Relaxed structures from a DFT study of these cases:
- bis(cyclopentadienyl)dihydridomolybdenum adsorbed on amorphous MoO3 with 4.1 OH per nm² (a model of molybdenum's native oxide)
- the reaction MoCp2H2 → MoH(C5H5)2* + H* (MoCp2H2 = bis(cyclopentadienyl)dihydridomolybdenum) on amorphous MoO3 with 4.1 OH per nm² (a model of molybdenum's native oxide)
- the reaction O-H* + MoCp2H2 → O-MoH(C5H5)2* + H2 (MoCp2H2 = bis(cyclopentadienyl)dihydridomolybdenum) on amorphous MoO3 with 4.1 OH per nm² (a model of molybdenum's native oxide)
- the reaction O-H* + MoCp2H2 → O-MoH2(C5H5)* + CpH (MoCp2H2 = bis(cyclopentadienyl)dihydridomolybdenum) on amorphous MoO3 with 4.1 OH per nm² (a model of molybdenum's native oxide)

They can include metastable forms and reference structures, such as a clean host or a free molecule. Learned potentials proposed many of the starting structures, and made any amorphous part.

A slab (C10H18Mo25O75), relaxed in r2SCAN+rVV10 with the first 43 atoms held:
128
Lattice="13 0 0 -6.5 11.2583 0 0 0 32.5" pbc="T T F"
O -2.151 4.494 6
O -0.95 9.185 7.229
O 8.567 1.091 7.396
Mo -2.117 4.834 7.626
O -1.539 6.527 7.747
O 6.435 5.624 7.984
O 9.152 5.327 8.115
O -0.499 4.087 8.322
O 10.257 3.019 8.43
O 5.813 8.746 8.506
O 2.169 2.164 8.592
O 3.189 4.625 8.637
Mo -1.074 8.255 8.609
O 0.763 7.199 8.722
Mo 8.963 1.84 8.828
O 2.924 8.847 8.979
O 7.749 3.328 9.081
Mo 7.602 5.463 9.164
O -2.623 8.65 9.317
O 4.824 2.537 9.488
Mo 2.947 3.269 9.6
O 0.022 9.267 9.84
O 9.829 0.616 9.915
O -0.38 1.605 9.937
O 7.693 7.056 9.885
Mo 1.635 8.255 9.87
Mo -0.291 3.282 9.985
O -5.095 9.765 10.029
O 7.378 1.193 10.089
Mo 6.277 8.704 10.109
O -2.503 11.09 10.23
Mo 6.331 2.698 10.397
O 1.331 3.843 10.587
O 6.424 4.612 10.554
O -1.199 6.78 10.633
O 5.244 7.024 10.683
O 5.21 9.742 10.908
Mo -3.538 9.984 10.949
O 9.081 5.018 10.977
O -1.529 3.874 11.064
O 2.178 7.141 11.236
O 3.85 4.557 11.278
O 2.118 9.838 11.312
O 3.016 2.078 11.416
Mo 9.037 0.249 11.628
O 9.082 2.448 11.677
Mo 4.898 5.77 11.897
O -2.689 8.601 12.003
O 5.983 2.408 12.054
Mo 9.677 4.032 12.262
Mo -1.507 7.217 12.262
O -4.12 10.888 12.344
O 7.253 8.329 12.435
O 10.356 0.196 12.655
O 0.147 7.731 12.775
O 7.607 0.524 12.913
O -2.127 5.711 12.928
O 0.779 1.845 12.982
Mo 2.75 1.659 13.081
O 6.12 5.209 13.083
O 3.882 6.688 13.109
Mo 1.972 7.081 13.221
O 4.497 0.811 13.449
O 11.063 2.999 13.493
O 8.601 4.372 13.598
Mo 6.229 1.182 13.904
O 3.111 3.074 13.935
O 1.471 5.61 13.877
Mo -0.557 2.145 14.194
Mo 7.186 8.383 14.164
O -1.881 7.874 14.546
O 2.17 8.239 14.485
O 6.537 2.795 14.592
O 5.753 9.251 14.722
O 2.236 0.662 14.929
Mo 6.814 4.745 14.873
O 7.288 6.723 14.884
O -4.407 9.193 14.929
O 11.98 0.64 14.991
H 2.814 9.402 15.102
O 6.254 0.176 15.328
O 0.114 3.181 15.379
O 3.316 10.198 15.514
H -1.479 10.671 15.645
H -0.908 4.57 15.772
O 5.452 4.892 15.845
H 2.497 4.127 15.944
H 8.576 6.748 16.017
O -2.303 10.213 16.034
O -1.602 5.178 16.101
Mo -2.394 8.214 16.152
O 8.17 4.421 16.269
Mo 4.915 10.352 16.319
Mo -4.256 10.905 16.356
H 6.256 2.162 16.641
H 3.879 2.463 16.638
O -3.598 6.761 16.552
O -5.961 10.67 16.694
O 10.372 2.727 16.779
Mo 9.892 4.396 16.916
C 2.48 4.087 17.025
H 10.802 1.366 17.222
O -1.087 7.93 17.162
O 5.035 9 17.318
H 0.81 2.679 17.434
O 11.062 0.416 17.524
O -3.807 9.201 17.494
O 2.766 0.831 17.58
H 4.136 5.446 17.613
C 5.909 2.169 17.661
H -4.555 8.644 17.736
C 1.558 3.353 17.821
C 3.335 4.793 17.921
H 5.326 0.049 17.998
H 6.169 4.294 18.24
Mo 3.69 2.562 18.306
C 5.463 1.042 18.402
C 5.865 3.298 18.52
O 9.835 4.722 18.581
C 1.812 3.615 19.19
C 2.923 4.503 19.254
H 2.938 1.706 19.534
C 5.163 1.459 19.724
C 5.401 2.863 19.795
H 1.236 3.239 20.02
H 3.352 4.916 20.152
H 4.846 0.82 20.532
H 5.291 3.475 20.676
